Relaxed structures: Pnma SrCO3(101) on C2/c BiVO4(010)

1 cell of SrCO3(101) on 2 of BiVO4(010), with [010] along [001]; the film is strained by +0.1% and −0.4% in the plane and +0.9% along its normal. The learned potential PET-MAD placed the film on the substrate, for up to three pairs of terminations. DFT then relaxed up to 6 Å on each side of the interface, with the rest of the substrate held and the rest of the film rigid, and the same atoms of each slab alone.

The interface (16 Bi, 16 C, 112 O, 16 Sr and 16 V atoms), relaxed in r2SCAN+rVV10:
176
Lattice="5.1104 0 0 0.0033 10.2354 0 0 0 56" pbc="T T F"
O 2.406 1.825 6.959
O 0.123 3.327 6.988
O 2.408 6.943 6.959
O 0.125 8.445 6.988
V 1.275 2.559 7.914
Bi 3.843 5.098 7.945
V 1.276 7.677 7.914
Bi 3.845 10.215 7.945
O 0.452 1.229 8.8
O 2.111 3.873 8.812
O 0.453 6.346 8.8
O 2.112 8.99 8.812
O 3.075 1.259 9.757
O 4.592 3.86 9.758
O 3.077 6.377 9.757
O 4.594 8.977 9.758
Bi 1.28 0.001 10.66
V 3.83 2.558 10.656
Bi 1.282 5.119 10.66
V 3.832 7.675 10.656
O 5.068 1.871 11.597
O 2.597 3.245 11.602
O 5.07 6.989 11.597
O 2.599 8.363 11.602
O 2.556 0.724 12.688
O 0.001 4.394 12.688
O 2.557 5.841 12.688
O 0.003 9.512 12.688
V 3.833 0 13.604
Bi 1.278 2.559 13.61
V 3.834 5.118 13.604
Bi 1.28 7.677 13.61
O 4.546 1.271 14.526
O 3.121 3.847 14.526
O 4.548 6.388 14.526
O 3.123 8.965 14.526
O 1.991 1.271 15.594
O 0.566 3.847 15.594
O 1.992 6.388 15.594
O 0.568 8.965 15.594
V 1.278 0 16.516
Bi 3.834 2.559 16.511
V 1.279 5.118 16.516
Bi 3.835 7.677 16.511
O 0.001 0.724 17.432
O 2.556 4.394 17.432
O 0.002 5.841 17.432
O 2.558 9.512 17.432
O 2.555 1.835 18.471
O 0.001 3.282 18.471
O 2.557 6.953 18.471
O 0.003 8.4 18.471
Bi 3.833 0 19.392
V 1.278 2.559 19.387
Bi 3.834 5.118 19.392
V 1.28 7.676 19.387
O 0.565 1.288 20.308
O 1.992 3.83 20.308
O 0.567 6.406 20.308
O 1.993 8.947 20.308
O 3.12 1.288 21.376
O 4.547 3.829 21.376
O 3.122 6.406 21.376
O 4.548 8.947 21.376
Bi 1.278 0 22.293
V 3.834 2.559 22.298
Bi 1.279 5.118 22.293
V 3.835 7.677 22.298
O 0 1.835 23.214
O 2.557 3.282 23.214
O 0.002 6.953 23.214
O 2.558 8.4 23.214
O 2.606 0.741 24.234
O 5.059 4.435 24.293
O 2.565 5.79 24.314
O 5.073 9.53 24.328
Bi 1.306 2.56 25.187
V 3.82 5.092 25.25
V 3.806 10.234 25.216
Bi 1.286 7.604 25.26
O 3.056 8.972 26.1
O 4.65 1.234 26.183
O 3.15 3.759 26.16
O 4.587 6.34 26.172
O 2.156 1.272 26.881
O 2.065 6.273 27.087
O 0.538 8.753 27.212
O 0.548 3.635 27.274
V 1.348 0.002 27.8
Bi 3.915 2.419 27.964
V 1.289 5.064 28.069
Bi 3.95 7.547 28.155
O 0.223 0.784 28.795
O 2.55 9.797 28.839
O 0.079 5.857 28.989
O 2.396 4.55 29.165
O 4.866 8.244 30.254
O 2.699 7.845 30.582
C 3.742 8.53 30.862
Sr 1.205 10.213 31.032
O 0.097 2.256 31.35
O 2.329 2.183 31.375
Sr 1.196 6.081 31.509
C 1.226 2.759 31.692
O 3.723 9.519 31.66
O 3.783 5.637 32.266
O 1.254 3.822 32.441
C 3.771 6.604 33.116
Sr 3.761 3.236 33.215
O 4.885 7.152 33.475
O 1.189 10.018 33.481
O 2.66 7.079 33.558
C 1.19 0.902 34.122
Sr 3.746 9.481 34.167
O 0.075 1.444 34.464
O 2.306 1.436 34.471
O 2.632 4.487 35.313
O 4.864 4.507 35.294
Sr 1.196 6.659 35.632
C 3.746 4.98 35.728
O 0.074 9.06 36.177
O 2.319 9.056 36.181
Sr 1.192 2.698 36.498
O 3.746 5.986 36.528
C 1.197 9.541 36.599
O 3.745 2.289 37.186
O 1.192 0.225 37.496
C 3.746 3.211 38.08
O 1.192 6.771 38.148
Sr 3.75 10.049 38.185
O 2.624 3.695 38.499
O 4.868 3.692 38.501
Sr 3.749 6.082 39.007
C 1.193 7.755 38.964
O 0.07 8.23 39.395
O 2.316 8.226 39.396
O 2.626 1.132 40.166
O 4.871 1.134 40.169
C 3.748 1.609 40.595
Sr 1.192 3.279 40.551
O 0.073 5.672 41.056
O 2.318 5.668 41.06
O 3.745 2.598 41.407
Sr 1.194 9.544 41.377
C 1.196 6.152 41.478
O 3.747 9.136 42.065
O 1.194 7.072 42.375
O 1.191 3.382 43.027
C 3.748 10.058 42.959
Sr 3.749 6.66 43.064
O 2.623 0.306 43.378
O 4.866 0.303 43.38
C 1.192 4.367 43.843
Sr 3.748 2.693 43.886
O 2.307 4.847 44.274
O 0.078 4.851 44.273
O 2.641 7.909 45.101
O 4.865 7.91 45.098
Sr 1.196 10.075 45.434
C 3.753 8.443 45.453
O 0.084 2.204 45.96
O 2.307 2.2 45.963
O 3.752 9.559 46.101
C 1.196 2.723 46.354
Sr 1.194 6.152 46.393
O 1.197 3.707 47.174
O 3.754 5.55 47.305
Sr 3.75 3.151 47.858
C 3.751 6.704 47.915
O 1.196 10.04 48.026
O 2.64 7.276 48.18
O 4.861 7.282 48.175
Sr 3.752 9.551 48.534
C 1.193 0.928 48.693
O 0.067 1.442 49.014
O 2.318 1.443 49.015

The strained slab of Pnma SrCO3(101) alone (16 C, 48 O and 16 Sr atoms), relaxed in r2SCAN+rVV10:
80
Lattice="5.1104 0 0 0.0033 10.2354 0 0 0 32" pbc="T T F"
O 2.621 7.891 6.777
O 4.875 7.89 6.778
C 3.749 8.407 7.096
Sr 1.194 10.031 7.232
O 0.081 2.07 7.596
O 2.304 2.061 7.606
O 3.75 9.535 7.758
C 1.194 2.637 7.878
Sr 1.194 6.178 7.921
O 1.196 3.779 8.509
O 3.749 5.622 8.611
Sr 3.749 3.181 9.391
C 3.749 6.607 9.433
O 1.197 10.009 9.667
O 2.636 7.128 9.824
O 4.863 7.126 9.825
C 1.194 0.887 10.321
Sr 3.752 9.492 10.342
O 0.08 1.422 10.674
O 2.308 1.419 10.678
O 2.634 4.479 11.515
O 4.866 4.479 11.517
C 3.75 4.962 11.939
Sr 1.195 6.645 11.899
O 0.078 9.042 12.395
O 2.322 9.037 12.399
Sr 1.195 2.679 12.716
O 3.749 5.968 12.746
C 1.2 9.522 12.817
O 3.748 2.27 13.404
O 1.195 0.206 13.714
C 3.749 3.192 14.298
O 1.195 6.752 14.366
Sr 3.754 10.03 14.403
O 2.628 3.676 14.717
O 4.871 3.673 14.719
Sr 3.752 6.063 15.225
C 1.196 7.736 15.182
O 0.073 8.211 15.613
O 2.32 8.207 15.614
O 2.629 1.114 16.383
O 4.875 1.115 16.387
C 3.751 1.591 16.813
Sr 1.195 3.261 16.769
O 2.321 5.649 17.278
O 0.076 5.653 17.274
O 3.748 2.579 17.625
Sr 1.197 9.526 17.595
C 1.199 6.134 17.696
O 3.75 9.117 18.283
O 1.198 7.053 18.593
O 1.194 3.363 19.245
C 3.752 10.039 19.177
Sr 3.753 6.641 19.281
O 2.627 0.288 19.596
O 4.87 0.285 19.598
Sr 3.751 2.674 20.104
C 1.195 4.348 20.061
O 0.081 4.832 20.491
O 2.31 4.828 20.492
O 2.644 7.89 21.319
O 4.869 7.891 21.316
C 3.757 8.424 21.671
Sr 1.199 10.056 21.652
O 0.087 2.186 22.178
O 2.31 2.181 22.181
O 3.755 9.54 22.319
C 1.199 2.704 22.572
Sr 1.197 6.133 22.611
O 1.2 3.689 23.392
O 3.757 5.531 23.523
Sr 3.753 3.132 24.075
C 3.754 6.685 24.132
O 1.2 10.022 24.243
O 2.643 7.257 24.398
O 4.864 7.263 24.393
Sr 3.755 9.532 24.752
C 1.196 0.909 24.911
O 0.07 1.424 25.232
O 2.322 1.424 25.233

The interface (16 Bi, 16 C, 112 O, 16 Sr and 16 V atoms), relaxed in r2SCAN+rVV10:
176
Lattice="5.1104 0 0 0.0033 10.2354 0 0 0 56" pbc="T T F"
O 2.017 1.145 6.905
O 0.517 3.979 6.91
O 2.018 6.263 6.905
O 0.519 9.097 6.91
V 1.276 0.001 7.847
V 1.277 5.119 7.847
Bi 3.841 2.563 7.881
Bi 3.843 7.68 7.881
O 2.606 4.291 8.733
O 2.608 9.409 8.733
O 5.075 0.831 8.753
O 5.077 5.949 8.753
O 2.585 1.801 9.692
O 5.09 3.321 9.685
O 2.587 6.919 9.692
O 5.092 8.439 9.685
Bi 3.835 -0.001 10.59
V 1.279 2.558 10.588
Bi 3.837 5.117 10.59
V 1.281 7.675 10.588
O 0.594 1.327 11.534
O 1.96 3.794 11.528
O 0.595 6.445 11.534
O 1.961 8.912 11.528
O 3.12 1.288 12.636
O 4.547 3.829 12.636
O 3.122 6.406 12.636
O 4.548 8.947 12.636
Bi 1.278 0 13.553
V 3.834 2.559 13.558
Bi 1.279 5.118 13.553
V 3.835 7.677 13.558
O 0 1.835 14.474
O 2.557 3.282 14.474
O 0.002 6.953 14.474
O 2.558 8.4 14.474
O 2.556 0.724 15.512
O 0.001 4.394 15.512
O 2.557 5.841 15.512
O 0.003 9.512 15.512
V 3.833 0 16.428
Bi 1.278 2.559 16.433
V 3.834 5.118 16.428
Bi 1.28 7.677 16.433
O 4.546 1.271 17.35
O 3.121 3.847 17.35
O 4.548 6.388 17.35
O 3.123 8.965 17.35
O 1.991 1.271 18.418
O 0.566 3.847 18.418
O 1.992 6.388 18.418
O 0.568 8.965 18.418
V 1.278 0 19.34
Bi 3.834 2.559 19.335
V 1.279 5.118 19.34
Bi 3.835 7.677 19.335
O 0.001 0.724 20.256
O 2.556 4.394 20.256
O 0.002 5.841 20.256
O 2.558 9.512 20.256
O 2.555 1.835 21.294
O 0.001 3.282 21.294
O 2.557 6.953 21.294
O 0.003 8.4 21.294
Bi 3.833 0 22.215
V 1.278 2.559 22.21
Bi 3.834 5.118 22.215
V 1.28 7.676 22.21
O 0.565 1.288 23.132
O 1.992 3.83 23.132
O 0.567 6.406 23.132
O 1.993 8.947 23.132
O 3.132 1.312 24.199
O 3.126 6.412 24.239
O 4.543 8.891 24.214
O 4.501 3.751 24.277
Bi 1.308 10.206 25.115
V 3.802 2.527 25.198
Bi 1.317 5.176 25.187
V 3.845 7.667 25.176
O 0.013 1.786 26.1
O 2.523 3.365 26.089
O 0.027 6.944 26.105
O 2.618 8.484 26.064
O 2.581 0.931 26.822
O 2.598 5.939 26.977
O 0.076 4.313 27.145
O 0.126 9.421 27.12
V 3.84 0.119 27.755
Bi 1.29 2.602 27.886
V 3.818 5.152 27.943
Bi 1.176 7.726 28.09
O 4.51 1.27 28.77
O 2.972 9.375 28.759
O 3.006 4.08 28.907
O 4.527 6.33 28.946
O 0.491 8.439 30.247
O 2.584 8.09 30.936
Sr 4.039 0.163 31.044
C 1.534 8.789 30.97
O 0.066 2.44 31.404
O 2.951 2.34 31.502
Sr 4.091 6.314 31.637
O 1.45 9.863 31.659
C 4.054 2.938 31.765
O 1.5 5.815 32.35
O 4.034 4.026 32.48
C 1.51 6.779 33.203
Sr 1.512 3.401 33.283
O 0.397 7.358 33.523
O 4.067 10.197 33.513
O 2.615 7.208 33.691
C 4.07 1.07 34.171
Sr 1.531 9.665 34.212
O 0.079 1.605 34.512
O 2.961 1.602 34.544
O 2.65 4.647 35.393
O 0.419 4.679 35.35
Sr 4.092 6.827 35.714
C 1.536 5.148 35.792
O 0.105 9.225 36.245
O 2.971 9.229 36.241
Sr 4.088 2.866 36.561
O 1.532 6.154 36.592
C 4.093 9.709 36.663
O 1.531 2.457 37.249
O 4.089 0.393 37.56
C 1.532 3.379 38.144
O 4.088 6.939 38.212
Sr 1.537 10.217 38.248
O 0.411 3.863 38.563
O 2.654 3.86 38.565
C 4.09 7.923 39.028
Sr 1.535 6.25 39.071
O 0.103 8.394 39.46
O 2.967 8.398 39.458
O 0.412 1.301 40.229
O 2.658 1.302 40.233
Sr 4.088 3.448 40.615
C 1.534 1.778 40.659
O 0.104 5.836 41.123
O 2.97 5.84 41.12
Sr 4.091 9.713 41.44
O 1.531 2.766 41.47
C 4.092 6.321 41.541
O 1.533 9.304 42.128
O 4.091 7.24 42.439
C 1.534 10.226 43.022
O 4.087 3.55 43.091
Sr 1.536 6.828 43.127
O 0.41 0.475 43.442
O 2.653 0.472 43.444
Sr 1.534 2.861 43.95
C 4.088 4.535 43.906
O 0.093 5.015 44.337
O 2.974 5.019 44.337
O 0.427 8.077 45.165
O 2.652 8.078 45.161
Sr 4.089 0.008 45.498
C 1.54 8.611 45.517
O 0.093 2.368 46.027
O 2.981 2.373 46.024
O 1.538 9.727 46.165
C 4.093 2.891 46.417
Sr 4.091 6.32 46.456
O 4.093 3.876 47.237
O 1.54 5.718 47.369
Sr 1.536 3.319 47.921
C 1.537 6.872 47.978
O 4.093 10.209 48.089
O 0.426 7.444 48.243
O 2.647 7.45 48.238
Sr 1.538 9.719 48.597
C 4.09 1.096 48.757
O 0.105 1.611 49.078
O 2.964 1.611 49.078
